Relaxed structures from a DFT study of Ti substituting for Ni at the Σ9 (221)[1-10] symmetric tilt grain boundary in CsCl-type NiAl

They can include metastable forms and reference structures, such as a clean host or a free molecule. Learned potentials proposed many of the starting structures, and made any amorphous part.

A periodic cell (84 Al, 83 Ni and 1 Ti atoms), relaxed in r2SCAN with the first 21 atoms held:
168
Lattice="6.075 6.075 0 -6.075 6.075 0 0 0 27.7289" pbc="T T T"
Al -4.05 4.291 0.31
Al 0 4.291 0.31
Al 4.05 4.291 0.31
Ni 0 2.107 1.282
Ni -4.05 6.519 1.345
Ni 0 6.519 1.345
Ni 4.05 6.519 1.345
Ni -2.025 8.182 1.282
Ni 2.025 8.182 1.282
Ni -2.025 4.365 26.165
Ni 2.025 4.366 26.165
Ni 0 10.44 26.165
Ni -4.05 5.968 26.339
Ni 0 5.968 26.339
Ni 4.05 5.968 26.339
Al -2.025 2.268 27.45
Al 2.025 2.268 27.45
Al 0 8.343 27.45
Al 0 0.327 27.491
Al -2.025 6.402 27.491
Al 2.025 6.402 27.491
Al -2.025 5.584 2.272
Al 2.024 5.583 2.272
Al 0 11.66 2.271
Al -2.025 2.742 2.733
Al 2.024 2.742 2.733
Ni -4.051 4.208 2.726
Ni -0.002 4.207 2.728
Ni 4.048 4.208 2.726
Al -0.001 8.817 2.731
Ni -0.001 1.592 3.649
Ni -2.025 7.669 3.645
Ni 2.024 7.668 3.645
Al -4.049 6.268 3.986
Al 0 6.267 3.988
Al 4.049 6.267 3.987
Ni -2.025 4.816 4.516
Ni 2.022 4.817 4.516
Ni -0.001 10.892 4.512
Al -0.001 3.528 5.02
Al -2.027 9.605 5.015
Al 2.026 9.604 5.015
Ni -2.026 2.173 5.414
Ni 2.024 2.173 5.414
Ni -0.001 8.253 5.407
Al 0 0.811 5.934
Al -2.024 6.889 5.929
Al 2.024 6.889 5.929
Ni -4.046 5.553 6.379
Ni 0 5.554 6.388
Ni 4.046 5.553 6.38
Al -2.023 4.196 6.886
Al 2.022 4.197 6.886
Al -0.001 10.278 6.878
Ni -0.001 2.839 7.371
Ni -2.03 8.924 7.363
Ni 2.027 8.924 7.363
Al -4.05 7.583 7.809
Al -0.001 7.594 7.799
Al 4.047 7.583 7.81
Ni -0.001 0.152 8.337
Ni -2.019 6.229 8.324
Ni 2.018 6.229 8.324
Al -4.045 4.883 8.751
Al -0.002 4.874 8.755
Al 4.042 4.883 8.752
Ni -0.001 9.663 9.246
Ni -2.026 3.562 9.266
Ni 2.023 3.562 9.266
Al -0.002 2.14 9.743
Al -2.028 8.23 9.728
Al 2.023 8.23 9.728
Ni -4.042 6.865 10.122
Ni -0.002 6.87 10.097
Ni 4.037 6.865 10.123
Al -2.022 5.609 10.846
Al 2.017 5.609 10.846
Al -0.003 11.7 10.852
Ni -0.002 4.123 11.048
Ni -4.047 4.155 11.055
Ni 4.043 4.154 11.055
Al -0.003 8.923 11.525
Al -2.026 2.826 11.595
Al 2.02 2.825 11.595
Ni -2.016 7.838 12.241
Ni 2.01 7.837 12.239
Ni -0.004 1.768 12.288
Ni -4.047 6.232 12.442
Ni -0.003 6.187 12.39
Ni 4.042 6.231 12.442
Al -0.003 3.889 13.545
Al -2.056 9.919 13.543
Al 2.05 9.919 13.542
Al -2.022 5.839 13.603
Al 2.017 5.839 13.603
Al -0.003 11.88 13.592
Al -0.002 7.923 13.961
Al -4.095 7.928 14.146
Al 4.088 7.928 14.145
Ni -1.96 4.052 15.128
Ni 1.954 4.051 15.129
Ni -4.096 5.675 15.112
Ni 4.09 5.675 15.111
Ni -0.003 5.828 15.184
Ni -0.003 10.037 15.159
Al -0.002 0.469 16.156
Al -2.117 6.453 16.162
Al 2.112 6.455 16.162
Al -2.191 9.586 16.535
Al 2.187 9.584 16.535
Al -0.002 3.337 16.58
Ni -4.055 7.952 16.583
Ni 4.053 7.951 16.583
Ti -0.003 8.097 16.599
Ni -1.971 4.46 17.596
Ni 1.969 4.461 17.596
Ni -0.001 10.514 17.574
Al -0.002 5.829 17.942
Al -4.053 5.91 17.917
Al 4.049 5.911 17.917
Ni -0.002 1.225 18.409
Ni -1.984 7.374 18.377
Ni 1.982 7.37 18.378
Al -2.027 2.516 18.922
Al 2.022 2.518 18.922
Al -0.001 8.659 19.127
Ni -0.002 3.862 19.343
Ni -2.043 9.977 19.291
Ni 2.04 9.977 19.291
Al -2.024 5.267 19.851
Al 2.02 5.267 19.852
Al -0.002 11.334 19.863
Ni -4.042 6.586 20.305
Ni -0.002 6.587 20.341
Ni 4.038 6.586 20.306
Al -0.002 1.864 20.801
Al -2.035 7.957 20.808
Al 2.03 7.957 20.808
Ni -2.022 3.228 21.272
Ni 2.016 3.228 21.272
Ni -0.003 9.323 21.392
Al -4.043 4.564 21.724
Al -0.003 4.556 21.733
Al 4.038 4.564 21.724
Ni -2.025 5.93 22.248
Ni 2.019 5.929 22.249
Ni -0.004 12.002 22.253
Al -4.051 7.28 22.674
Al -0.003 7.272 22.695
Al 4.045 7.28 22.674
Ni -0.002 2.508 23.192
Ni -2.028 8.599 23.196
Ni 2.023 8.599 23.196
Al -2.025 3.935 23.652
Al 2.021 3.934 23.652
Al -0.002 10.029 23.695
Ni -4.042 5.293 24.038
Ni -0.002 5.282 24.043
Ni 4.037 5.293 24.039
Al -0.002 0.487 24.757
Al -2.024 6.561 24.755
Al 2.02 6.561 24.755
Ni -4.047 8.03 24.971
Ni -0.002 8.034 24.987
Ni 4.042 8.03 24.971
Al -0.001 3.253 25.526
Al -2.028 9.337 25.529
Al 2.027 9.336 25.529

A periodic cell (84 Al, 83 Ni and 1 Ti atoms), relaxed in r2SCAN with the first 21 atoms held:
168
Lattice="6.075 6.075 0 -6.075 6.075 0 0 0 27.7289" pbc="T T T"
Al -4.05 4.291 0.31
Al 0 4.291 0.31
Al 4.05 4.291 0.31
Ni 0 2.107 1.282
Ni -4.05 6.519 1.345
Ni 0 6.519 1.345
Ni 4.05 6.519 1.345
Ni -2.025 8.182 1.282
Ni 2.025 8.182 1.282
Ni -2.025 4.365 26.165
Ni 2.025 4.366 26.165
Ni 0 10.44 26.165
Ni -4.05 5.968 26.339
Ni 0 5.968 26.339
Ni 4.05 5.968 26.339
Al -2.025 2.268 27.45
Al 2.025 2.268 27.45
Al 0 8.343 27.45
Al 0 0.327 27.491
Al -2.025 6.402 27.491
Al 2.025 6.402 27.491
Al -2.023 5.605 2.287
Al 2.026 5.597 2.284
Al 0 11.681 2.291
Al 2.027 2.747 2.738
Al -2.024 2.751 2.734
Ni -4.051 4.223 2.728
Ni 0 4.215 2.739
Ni 4.051 4.215 2.741
Al 0 8.826 2.735
Ni -0.002 1.619 3.674
Ni -2.018 7.688 3.672
Ni 2.024 7.686 3.655
Al -4.049 6.285 4.006
Al 0.004 6.282 4.008
Al 4.05 6.284 4.006
Ni -2.018 4.849 4.536
Ni 2.03 4.833 4.531
Ni -0.006 10.924 4.545
Al 0.004 3.558 5.045
Al -2.022 9.626 5.047
Al 2.024 9.638 5.009
Ni -2.024 2.209 5.424
Ni 2.025 2.194 5.436
Ni 0.003 8.273 5.435
Al 2.03 6.908 5.936
Al -0.001 0.84 5.963
Al -2.023 6.909 5.962
Ni -4.055 5.567 6.419
Ni 0.01 5.581 6.429
Ni 4.051 5.575 6.424
Al -2.017 4.23 6.916
Al 2.028 4.216 6.911
Al -0.005 10.289 6.933
Ni 2.037 8.957 7.313
Ni 0.006 2.886 7.409
Ni -2.036 8.934 7.401
Al -4.051 7.599 7.836
Al -0.002 7.625 7.848
Al 4.059 7.623 7.828
Ni 2.033 6.253 8.318
Ni -0.003 0.171 8.363
Ni -2.027 6.252 8.376
Al -4.052 4.893 8.816
Al 0.007 4.937 8.818
Al 4.051 4.901 8.809
Ni -1.994 3.615 9.307
Ni 2.021 3.557 9.288
Ni -0.017 9.678 9.383
Al 2.021 8.297 9.639
Al 0.003 2.172 9.773
Al -2.006 8.255 9.798
Ni -4.037 6.918 10.151
Ni 3.999 6.948 10.151
Ni 0.055 7.006 10.212
Al 2.015 5.534 10.754
Al -0.015 11.748 10.836
Al -1.995 5.646 10.87
Ni 0.045 4.156 11.135
Ni -3.996 4.043 11.155
Ni 4.011 4.155 11.151
Al -1.904 2.899 11.642
Al 2.013 2.809 11.651
Ti -0.072 9.132 11.885
Al 2.019 7.677 12.226
Ni 0.018 1.7 12.331
Ni -2.067 7.768 12.322
Ni -4.077 6.127 12.452
Ni 0.046 6.256 12.494
Ni 3.949 6.257 12.474
Al -0.016 3.778 13.619
Al 2.002 5.542 13.634
Al -2.03 5.727 13.625
Al -0.051 11.773 13.591
Al -2.094 9.822 13.68
Al 2.048 9.927 13.67
Al -4.11 7.804 14.178
Al 4.196 7.845 14.228
Al -0.136 7.805 14.265
Ni -0.018 10.005 15.103
Ni -2.042 3.948 15.156
Ni 2.009 3.892 15.198
Ni -0.013 5.587 15.234
Ni 4.023 5.615 15.22
Ni -4.065 5.623 15.259
Al -0.019 0.464 16.149
Al 2.007 6.548 16.142
Al -2.038 6.538 16.169
Al -0.02 3.305 16.645
Ni -4.066 7.909 16.626
Ni -0.01 7.918 16.638
Ni 4.033 7.92 16.627
Al -2.037 9.384 16.645
Al 2.014 9.389 16.627
Ni -2.034 4.464 17.539
Ni 2.006 4.468 17.54
Ni -0.01 10.533 17.5
Al -4.064 5.866 17.89
Al -0.011 5.866 17.895
Al 4.033 5.867 17.881
Ni -0.015 1.238 18.413
Ni -2.035 7.32 18.418
Ni 2.011 7.324 18.404
Al -2.036 2.536 18.919
Al 2.011 2.536 18.916
Al -0.011 8.618 18.922
Ni -0.013 3.891 19.325
Ni -2.036 9.969 19.308
Ni 2.014 9.97 19.317
Al -2.036 5.256 19.833
Al 2.014 5.258 19.831
Al -0.012 11.325 19.818
Ni -4.062 6.594 20.288
Ni -0.011 6.597 20.294
Ni 4.041 6.592 20.285
Al -0.01 1.873 20.79
Al -2.035 7.953 20.791
Al 2.016 7.951 20.787
Ni -2.033 3.23 21.275
Ni 2.013 3.23 21.273
Ni -0.007 9.308 21.276
Al -4.058 4.568 21.714
Al -0.009 4.569 21.718
Al 4.041 4.567 21.712
Ni -2.034 5.928 22.237
Ni 2.017 5.927 22.235
Ni -0.008 11.998 22.232
Al -4.058 7.278 22.665
Al -0.007 7.279 22.666
Al 4.044 7.276 22.663
Ni -0.006 2.52 23.179
Ni -2.032 8.596 23.177
Ni 2.021 8.597 23.176
Al -2.03 3.939 23.649
Al 2.019 3.939 23.648
Al -0.005 10.013 23.65
Ni -4.056 5.291 24.032
Ni -0.006 5.293 24.034
Ni 4.044 5.291 24.031
Al -0.004 0.485 24.747
Al -2.03 6.561 24.748
Al 2.022 6.561 24.747
Ni -4.055 8.031 24.966
Ni -0.004 8.031 24.968
Ni 4.046 8.031 24.966
Al -0.002 3.261 25.518
Al -2.027 9.337 25.517
Al 2.023 9.336 25.517

A slab (84 Al, 83 Ni and 1 Ti atoms), relaxed in r2SCAN with the first 21 atoms held:
168
Lattice="6.075 6.075 0 -6.075 6.075 0 0 0 39.63" pbc="T T F"
Ni -2.024 4.349 16.581
Ni 2.026 4.349 16.581
Ni 0.001 10.424 16.581
Ni -4.049 5.957 16.733
Ni 0.001 5.957 16.733
Ni 4.051 5.957 16.733
Al -2.024 2.251 17.849
Al 2.026 2.251 17.849
Al 0.001 8.326 17.849
Al 0.001 0.313 17.891
Al -2.024 6.388 17.891
Al 2.026 6.388 17.891
Al -4.049 4.27 18.435
Al 0.001 4.27 18.435
Al 4.051 4.27 18.435
Ni 0.001 2.087 19.417
Ni -2.024 8.162 19.417
Ni 2.026 8.162 19.417
Ni -4.049 6.499 19.472
Ni 0.001 6.499 19.472
Ni 4.051 6.499 19.472
Al 0.002 0.609 6.497
Al -2.023 6.684 6.496
Al 2.027 6.684 6.497
Ni -4.047 8.02 7.014
Ni 0.003 8.02 7.014
Ni 4.053 8.02 7.014
Al 0.002 3.303 7.236
Al -2.023 9.378 7.236
Al 2.027 9.378 7.236
Ni -2.023 4.576 7.86
Ni 2.027 4.576 7.86
Ni 0.002 10.651 7.86
Al -4.049 5.935 8.209
Al 0.001 5.935 8.209
Al 4.051 5.935 8.209
Ni 0.001 1.224 8.837
Ni -2.024 7.299 8.837
Ni 2.026 7.299 8.837
Al -2.024 2.574 9.283
Al 2.025 2.573 9.283
Al 0 8.648 9.284
Ni 0.001 3.939 9.694
Ni -2.024 10.014 9.694
Ni 2.026 10.014 9.694
Al -2.025 5.276 10.211
Al 2.025 5.276 10.211
Al 0 11.351 10.211
Ni -4.049 6.618 10.672
Ni 0.001 6.618 10.672
Ni 4.051 6.618 10.672
Al 0 1.906 11.177
Al -2.025 7.981 11.177
Al 2.026 7.981 11.177
Ni -2.025 3.257 11.645
Ni 2.025 3.257 11.645
Ni 0 9.332 11.645
Al -4.05 4.59 12.102
Al 0 4.59 12.102
Al 4.05 4.59 12.103
Ni -2.026 5.953 12.624
Ni 2.024 5.953 12.624
Ni -0.001 12.028 12.623
Al -4.05 7.306 13.047
Al 0 7.306 13.047
Al 4.05 7.306 13.047
Ni -0.001 2.539 13.568
Ni -2.025 8.614 13.568
Ni 2.025 8.614 13.568
Al -2.025 3.952 14.038
Al 2.025 3.952 14.038
Al 0 10.027 14.038
Ni -4.051 5.315 14.409
Ni -0.001 5.315 14.409
Ni 4.049 5.315 14.409
Al 0 0.491 15.147
Al -2.025 6.566 15.147
Al 2.025 6.566 15.147
Ni -4.051 8.033 15.359
Ni -0.001 8.033 15.359
Ni 4.049 8.033 15.359
Al 0.001 3.279 15.898
Al -2.024 9.354 15.898
Al 2.025 9.354 15.898
Al -2.024 5.577 20.413
Al 2.026 5.573 20.414
Al -0.001 11.645 20.413
Al -2.029 2.721 20.872
Al 2.024 2.724 20.871
Ni -4.052 4.19 20.867
Ni -0.005 4.192 20.865
Ni 4.052 4.187 20.872
Al 0.003 8.794 20.874
Ni -0.008 1.58 21.791
Ni 2.025 7.648 21.802
Ni -2.021 7.661 21.8
Al -0.001 6.249 22.141
Al 4.051 6.246 22.144
Al -4.05 6.256 22.125
Ni -2.033 4.806 22.664
Ni 2.027 4.801 22.665
Ni 0.003 10.877 22.667
Al -0.003 3.521 23.16
Al -2.021 9.592 23.181
Al 2.022 9.579 23.167
Ni -2.025 2.156 23.578
Ni 2.021 2.164 23.555
Ni -0.001 8.223 23.588
Al -0.001 0.797 24.078
Al -2.027 6.874 24.089
Al 2.027 6.858 24.093
Ni -4.057 5.53 24.517
Ni -0.005 5.532 24.554
Ni 4.064 5.535 24.57
Al -2.033 4.18 25.041
Al 2.032 4.185 25.043
Al -0.001 10.246 25.05
Ni -0.01 2.836 25.503
Ni -2.011 8.903 25.549
Ni 2.018 8.873 25.52
Al -4.051 7.563 25.944
Al -0.001 7.556 25.998
Al 4.046 7.564 25.988
Ni -0.009 0.131 26.47
Ni -2.028 6.202 26.489
Ni 2.033 6.215 26.509
Al -4.061 4.835 26.884
Al 0.001 4.859 26.938
Al 4.056 4.863 26.973
Ni 2.031 3.533 27.397
Ni -2.036 3.552 27.424
Ni -0.004 9.62 27.447
Al -0.011 2.159 27.853
Al -2.013 8.195 27.918
Al 2.012 8.204 27.945
Ni -4.102 6.793 28.224
Ni 4.078 6.893 28.338
Ni 0.001 6.806 28.38
Al -2.088 5.598 29.029
Al 2.111 5.566 28.981
Al -0.034 11.666 29.063
Ni -4.075 4.178 29.211
Ni 4.033 4.1 29.337
Ni 0.027 4.204 29.304
Al 2.023 2.655 29.637
Al -2.085 2.875 29.76
Al 0.034 8.961 29.797
Ni -0.112 1.716 30.27
Ni -1.902 7.782 30.447
Ni -4.004 6.309 30.592
Ni 1.981 7.847 30.56
Ni 3.902 6.203 30.715
Ti 0.098 6.233 30.798
Ni 1.995 4.375 31.229
Al -0.216 3.676 31.744
Al 2.05 10.065 31.681
Al 0.021 0.034 31.849
Al -1.805 9.967 31.818
Al 1.926 2.051 32.225
Al -2.149 6.427 32.357
Al 4.061 8.018 32.376
Al 2.191 6.294 32.592
Al 0.135 8.154 32.59
Ni -0.039 5.699 33.026
Ni -2.109 4.207 33.09
Ni -4.171 5.848 33.199
Ni 4.335 5.809 33.291
Ni 0.128 10.344 33.255

A slab (84 Al and 84 Ni atoms), relaxed in r2SCAN with the first 21 atoms held:
168
Lattice="6.075 6.075 0 -6.075 6.075 0 0 0 39.63" pbc="T T F"
Ni -2.024 4.349 16.581
Ni 2.026 4.349 16.581
Ni 0.001 10.424 16.581
Ni -4.049 5.957 16.733
Ni 0.001 5.957 16.733
Ni 4.051 5.957 16.733
Al -2.024 2.251 17.849
Al 2.026 2.251 17.849
Al 0.001 8.326 17.849
Al 0.001 0.313 17.891
Al -2.024 6.388 17.891
Al 2.026 6.388 17.891
Al -4.049 4.27 18.435
Al 0.001 4.27 18.435
Al 4.051 4.27 18.435
Ni 0.001 2.087 19.417
Ni -2.024 8.162 19.417
Ni 2.026 8.162 19.417
Ni -4.049 6.499 19.472
Ni 0.001 6.499 19.472
Ni 4.051 6.499 19.472
Al 0.003 0.61 6.496
Al -2.022 6.685 6.496
Al 2.028 6.685 6.496
Ni -4.047 8.02 7.013
Ni 0.003 8.02 7.013
Ni 4.053 8.02 7.013
Al 0.003 3.304 7.236
Al -2.022 9.379 7.236
Al 2.028 9.379 7.236
Ni -2.022 4.577 7.86
Ni 2.028 4.577 7.86
Ni 0.003 10.652 7.86
Al -4.048 5.936 8.208
Al 0.002 5.936 8.208
Al 4.052 5.936 8.208
Ni 0.002 1.225 8.837
Ni -2.023 7.3 8.837
Ni 2.027 7.3 8.837
Al -2.024 2.574 9.283
Al 2.026 2.574 9.283
Al 0.001 8.649 9.283
Ni 0.002 3.94 9.694
Ni -2.023 10.015 9.694
Ni 2.027 10.015 9.694
Al -2.024 5.277 10.21
Al 2.026 5.277 10.21
Al 0.001 11.352 10.21
Ni -4.048 6.618 10.672
Ni 0.002 6.618 10.672
Ni 4.052 6.618 10.672
Al 0.001 1.907 11.177
Al -2.024 7.982 11.177
Al 2.026 7.982 11.177
Ni -2.024 3.257 11.645
Ni 2.026 3.257 11.645
Ni 0.001 9.332 11.645
Al -4.049 4.59 12.102
Al 0.001 4.591 12.102
Al 4.051 4.591 12.102
Ni -2.025 5.953 12.623
Ni 2.025 5.954 12.623
Ni 0 12.028 12.623
Al -4.049 7.306 13.047
Al 0 7.306 13.047
Al 4.051 7.306 13.047
Ni 0 2.539 13.568
Ni -2.025 8.614 13.568
Ni 2.025 8.614 13.568
Al -2.025 3.953 14.038
Al 2.025 3.953 14.038
Al 0 10.028 14.038
Ni -4.051 5.316 14.409
Ni -0.001 5.316 14.409
Ni 4.049 5.316 14.409
Al 0 0.491 15.147
Al -2.025 6.566 15.147
Al 2.025 6.566 15.147
Ni -4.051 8.033 15.359
Ni -0.001 8.033 15.359
Ni 4.05 8.033 15.359
Al 0.001 3.279 15.898
Al -2.024 9.354 15.898
Al 2.026 9.354 15.897
Al -2.023 5.574 20.412
Al 2.026 5.57 20.413
Al 0 11.648 20.412
Al -2.027 2.72 20.874
Al 2.025 2.723 20.873
Ni -4.05 4.19 20.864
Ni -0.003 4.189 20.868
Ni 4.052 4.189 20.869
Al 0.003 8.795 20.875
Ni -0.005 1.581 21.798
Ni 2.025 7.644 21.8
Ni -2.02 7.656 21.798
Al 0 6.246 22.141
Al 4.052 6.246 22.142
Al -4.049 6.255 22.126
Ni -2.028 4.801 22.66
Ni 2.026 4.801 22.665
Ni 0.004 10.875 22.66
Al -0.001 3.516 23.171
Al -2.022 9.591 23.172
Al 2.025 9.581 23.161
Ni -2.026 2.15 23.583
Ni 2.025 2.158 23.569
Ni 0 8.225 23.583
Al 0 0.794 24.091
Al -2.024 6.869 24.091
Al 2.025 6.858 24.098
Ni -4.05 5.53 24.511
Ni -0.004 5.536 24.555
Ni 4.054 5.536 24.556
Al -2.025 4.179 25.04
Al 2.025 4.185 25.045
Al -0.001 10.253 25.039
Ni -0.008 2.829 25.527
Ni -2.018 8.904 25.527
Ni 2.025 8.883 25.506
Al -4.05 7.559 25.961
Al 0.001 7.56 25.996
Al 4.047 7.561 25.995
Ni -0.008 0.125 26.498
Ni -2.018 6.199 26.501
Ni 2.026 6.211 26.526
Al -4.051 4.84 26.874
Al 0.005 4.865 26.943
Al 4.043 4.865 26.944
Ni -2.021 3.563 27.423
Ni 2.025 3.55 27.406
Ni -0.005 9.639 27.424
Al -0.009 2.129 27.884
Al -2.018 8.203 27.885
Al 2.024 8.216 27.907
Ni -4.052 6.771 28.25
Ni 4.041 6.841 28.348
Ni 0.008 6.84 28.35
Al -2.001 5.601 29.099
Al 2.025 5.598 29.106
Al -0.026 11.675 29.099
Ni -4.049 4.185 29.191
Ni 0.028 4.128 29.265
Ni 4.023 4.127 29.265
Al 2.024 2.666 29.64
Al -2.066 2.844 29.73
Al 0.04 8.918 29.73
Ni -0.099 1.725 30.356
Ni -1.928 7.803 30.36
Ni 2.025 7.859 30.447
Ni -4.048 6.277 30.597
Ni 0.112 6.178 30.718
Ni 3.94 6.178 30.717
Ni 2.027 4.333 31.305
Al -0.245 3.843 31.694
Al -1.776 9.921 31.695
Al 2.026 9.978 31.657
Al 0.031 0.03 31.965
Al -2.052 6.104 31.965
Al -4.049 8.09 32.2
Al -0.04 7.993 32.329
Al 4.092 7.993 32.328
Al 2.027 6.374 32.395
Ni -4.048 5.77 33.133
Ni -2.138 4.127 33.162
Ni -0.1 5.698 33.156
Ni 4.154 5.699 33.156
Ni 0.115 10.203 33.163

A slab (84 Al, 83 Ni and 1 Ti atoms), relaxed in r2SCAN with the first 21 atoms held:
168
Lattice="6.075 6.075 0 -6.075 6.075 0 0 0 39.63" pbc="T T F"
Ni -2.024 4.349 16.581
Ni 2.026 4.349 16.581
Ni 0.001 10.424 16.581
Ni -4.049 5.957 16.733
Ni 0.001 5.957 16.733
Ni 4.051 5.957 16.733
Al -2.024 2.251 17.849
Al 2.026 2.251 17.849
Al 0.001 8.326 17.849
Al 0.001 0.313 17.891
Al -2.024 6.388 17.891
Al 2.026 6.388 17.891
Al -4.049 4.27 18.435
Al 0.001 4.27 18.435
Al 4.051 4.27 18.435
Ni 0.001 2.087 19.417
Ni -2.024 8.162 19.417
Ni 2.026 8.162 19.417
Ni -4.049 6.499 19.472
Ni 0.001 6.499 19.472
Ni 4.051 6.499 19.472
Al 0.003 0.61 6.497
Al -2.022 6.685 6.497
Al 2.028 6.685 6.497
Ni -4.047 8.02 7.013
Ni 0.003 8.02 7.014
Ni 4.053 8.02 7.014
Al 0.002 3.304 7.236
Al -2.023 9.379 7.236
Al 2.027 9.379 7.236
Ni -2.022 4.577 7.86
Ni 2.027 4.577 7.86
Ni 0.002 10.652 7.86
Al -4.048 5.936 8.209
Al 0.002 5.936 8.209
Al 4.052 5.936 8.209
Ni 0.002 1.225 8.837
Ni -2.023 7.3 8.837
Ni 2.027 7.3 8.837
Al -2.024 2.574 9.283
Al 2.026 2.574 9.283
Al 0.001 8.649 9.284
Ni 0.002 3.94 9.694
Ni -2.023 10.015 9.694
Ni 2.026 10.015 9.694
Al -2.024 5.277 10.211
Al 2.026 5.277 10.211
Al 0.001 11.352 10.211
Ni -4.049 6.618 10.672
Ni 0.001 6.618 10.672
Ni 4.051 6.618 10.672
Al 0.001 1.907 11.177
Al -2.024 7.981 11.177
Al 2.026 7.981 11.177
Ni -2.024 3.257 11.645
Ni 2.026 3.257 11.645
Ni 0.001 9.332 11.645
Al -4.049 4.59 12.102
Al 0.001 4.59 12.102
Al 4.051 4.59 12.102
Ni -2.025 5.953 12.624
Ni 2.025 5.953 12.624
Ni 0 12.028 12.624
Al -4.05 7.306 13.047
Al 0 7.306 13.047
Al 4.05 7.306 13.047
Ni 0 2.539 13.568
Ni -2.025 8.614 13.568
Ni 2.025 8.614 13.568
Al -2.025 3.953 14.038
Al 2.025 3.953 14.038
Al 0 10.027 14.038
Ni -4.051 5.316 14.409
Ni -0.001 5.316 14.409
Ni 4.049 5.316 14.409
Al 0 0.491 15.147
Al -2.025 6.566 15.147
Al 2.025 6.566 15.147
Ni -4.051 8.033 15.359
Ni -0.001 8.033 15.359
Ni 4.049 8.033 15.359
Al 0.001 3.279 15.898
Al -2.024 9.354 15.898
Al 2.026 9.354 15.898
Al -2.024 5.572 20.414
Al 2.026 5.573 20.414
Al 0.001 11.644 20.411
Al -2.025 2.721 20.871
Al 2.025 2.721 20.872
Ni -4.051 4.188 20.869
Ni -0.001 4.191 20.865
Ni 4.049 4.189 20.869
Al 0 8.795 20.873
Ni -0.001 1.575 21.791
Ni -2.026 7.654 21.797
Ni 2.024 7.655 21.797
Al -4.049 6.249 22.135
Al 0 6.248 22.137
Al 4.049 6.249 22.135
Ni -2.027 4.8 22.667
Ni 2.027 4.801 22.668
Ni 0 10.875 22.662
Al 0 3.51 23.159
Al -2.024 9.584 23.171
Al 2.022 9.584 23.172
Ni -2.027 2.155 23.571
Ni 2.025 2.155 23.572
Ni -0.002 8.225 23.573
Al -0.001 0.792 24.077
Al -2.026 6.864 24.087
Al 2.023 6.865 24.087
Ni -4.058 5.528 24.542
Ni -0.001 5.516 24.539
Ni 4.054 5.528 24.542
Al -0.002 10.251 25.045
Al -2.034 4.173 25.052
Al 2.03 4.173 25.053
Ni -0.002 2.824 25.503
Ni -2.015 8.896 25.532
Ni 2.01 8.896 25.533
Al -0.003 7.546 25.978
Al -4.048 7.559 25.971
Al 4.043 7.559 25.971
Ni -0.003 0.141 26.465
Ni -2.03 6.198 26.485
Ni 2.024 6.198 26.486
Al -0.004 4.849 26.923
Al -4.061 4.865 26.937
Al 4.054 4.864 26.937
Ni -2.035 3.527 27.449
Ni 2.027 3.526 27.449
Ni -0.004 9.606 27.424
Al -0.004 2.151 27.866
Al -2.022 8.187 27.895
Al 2.014 8.188 27.895
Ni -4.086 6.891 28.315
Ni 4.078 6.89 28.316
Ni -0.004 6.8 28.365
Al -2.119 5.541 28.968
Al 2.111 5.54 28.967
Al -0.005 11.634 28.971
Ni -4.077 4.078 29.257
Ni 4.071 4.077 29.255
Ni -0.004 4.175 29.268
Al -2.044 2.818 29.834
Al 2.035 2.818 29.837
Al -0.003 8.919 29.788
Ni -0.006 1.631 30.275
Ni -1.939 7.67 30.344
Ni 1.933 7.672 30.345
Ni -3.993 6.188 30.621
Ni 3.981 6.186 30.622
Ti -0.001 6.137 30.755
Al -0.007 3.592 31.716
Al -2.041 9.79 31.696
Al 2.035 9.79 31.699
Al -0.004 11.874 31.721
Al -2.193 6.305 32.339
Al 2.183 6.315 32.349
Al 1.753 1.755 32.408
Al 4.315 7.829 32.407
Al -0.008 8.028 32.556
Ni -2.023 4.034 32.913
Ni 2.014 4.038 32.901
Ni -0.006 5.623 32.985
Ni -4.2 5.542 33.157
Ni 4.191 5.541 33.156
Ni -0.005 10.174 33.243
